Relaxed point defects in WMo3 (Fm-3m)

Each is one defect in a periodic cell, named by the atoms that it adds and removes. Nearby atoms may have rearranged, and its site needn't be the most stable one. Unless it was free, the lattice is the bulk crystal's, which may come from another functional.

Cu in place of one W atom (CuMo48W15), relaxed in r2SCAN:
64
Lattice="-6.3106 6.3106 -6.3106 6.3106 6.3106 -6.3106 6.3106 -6.3106 -6.3106" pbc="T T T"
Mo 4.73 4.729 -17.346
Mo 3.159 3.158 -15.775
W 6.315 3.156 -15.773
W 3.158 6.313 -15.774
Mo 1.587 1.586 -14.204
Mo 4.737 1.581 -14.198
Mo 7.891 1.581 -14.198
Mo 1.582 4.736 -14.198
Mo 4.736 4.735 -14.197
Mo 1.583 7.89 -14.198
Cu 0.004 0.002 -12.62
Mo 3.113 0.002 -12.62
W 6.315 0.002 -12.62
Mo 9.517 0.002 -12.62
Mo 0.004 3.111 -12.62
W 3.161 3.159 -12.62
Mo 6.315 3.157 -12.62
W 0.004 6.313 -12.62
Mo 3.159 6.313 -12.62
Mo 0.004 9.516 -12.62
Mo 1.587 -1.582 -11.036
Mo 4.737 -1.576 -11.041
Mo 7.891 -1.576 -11.041
Mo -1.58 1.586 -11.036
Mo 1.587 1.586 -11.036
Mo 4.737 1.581 -11.041
Mo 7.892 1.581 -11.041
Mo -1.574 4.736 -11.041
Mo 1.582 4.736 -11.042
Mo 4.736 4.735 -11.043
Mo -1.574 7.89 -11.041
Mo 1.583 7.89 -11.041
Mo 3.159 -3.153 -9.464
W 6.315 -3.151 -9.466
Mo 0.004 0.002 -9.511
W 3.161 0.003 -9.463
Mo 6.315 0.002 -9.465
Mo -3.151 3.158 -9.465
W 0.004 3.159 -9.463
Mo 3.159 3.158 -9.464
W 6.315 3.156 -9.466
W -3.15 6.313 -9.466
Mo 0.004 6.313 -9.465
W 3.157 6.313 -9.466
Mo 4.73 -4.725 -7.893
Mo 1.582 -1.576 -7.886
Mo 4.736 -1.575 -7.888
Mo -1.574 1.581 -7.886
Mo 1.582 1.581 -7.886
Mo 4.736 1.579 -7.887
Mo -4.723 4.729 -7.893
Mo -1.573 4.734 -7.888
Mo 1.581 4.734 -7.888
Mo 4.731 4.729 -7.893
W 3.158 -3.152 -6.309
W 0.004 0.002 -6.309
Mo 3.159 0.002 -6.309
W -3.15 3.156 -6.309
Mo 0.004 3.157 -6.309
W 3.157 3.156 -6.309
Mo 1.582 -1.576 -4.732
Mo -1.574 1.581 -4.732
Mo 1.582 1.581 -4.732
Mo 0.004 0.002 -3.107

Cu in place of one Mo atom (CuMo47W16), relaxed in r2SCAN:
64
Lattice="-6.3106 6.3106 -6.3106 6.3106 6.3106 -6.3106 6.3106 -6.3106 -6.3106" pbc="T T T"
Mo 4.733 4.733 -17.352
Mo 6.307 6.307 -15.777
Mo 7.888 1.58 -14.199
Mo 4.733 4.733 -14.201
Mo 7.888 4.731 -14.199
Mo 1.58 7.888 -14.199
Mo 4.731 7.888 -14.199
Mo 9.466 0.003 -12.618
W 3.155 3.155 -12.576
Mo 6.314 3.155 -12.625
Mo 3.155 6.314 -12.625
Mo 0.003 9.466 -12.618
Mo 7.888 -1.578 -11.042
Mo 1.572 1.572 -11.049
Mo 4.739 1.572 -11.049
Mo 7.89 1.578 -11.043
Mo 11.042 1.578 -11.043
Mo 1.572 4.739 -11.049
Mo 4.739 4.739 -11.049
Mo -1.578 7.888 -11.042
Mo 1.578 7.89 -11.043
Mo 1.578 11.042 -11.043
W 3.155 0.045 -9.466
Mo 6.314 -0.003 -9.466
W 9.466 0 -9.466
W 0.045 3.155 -9.466
Cu 3.155 3.155 -9.466
W 6.265 3.155 -9.466
Mo -0.003 6.314 -9.466
W 3.155 6.265 -9.466
W 0 9.466 -9.466
Mo 4.733 -4.731 -7.888
Mo 4.733 -1.58 -7.888
Mo 7.888 -1.578 -7.89
Mo 1.572 1.572 -7.882
Mo 4.739 1.572 -7.882
Mo -4.731 4.733 -7.888
Mo -1.58 4.733 -7.888
Mo 1.572 4.739 -7.882
Mo 4.739 4.739 -7.882
Mo -1.578 7.888 -7.89
W 3.155 3.155 -6.356
W 3.155 -3.155 -6.311
Mo 6.307 -3.155 -6.314
W 0 0 -6.311
Mo 3.155 -0.003 -6.307
W 6.311 0 -6.311
W -3.155 3.155 -6.311
Mo -0.003 3.155 -6.307
Mo -3.155 6.307 -6.314
W 0 6.311 -6.311
Mo 1.58 -1.578 -4.733
Mo 4.731 -1.578 -4.733
Mo -1.578 1.58 -4.733
Mo 1.578 1.578 -4.731
Mo -1.578 4.731 -4.733
Mo 3.155 -3.155 -3.155
Mo 0.003 0.003 -3.155
W 3.155 0 -3.155
Mo -3.155 3.155 -3.155
W 0 3.155 -3.155
Mo 3.155 3.155 -3.155
Mo 1.578 1.578 -1.58
W 0 0 0
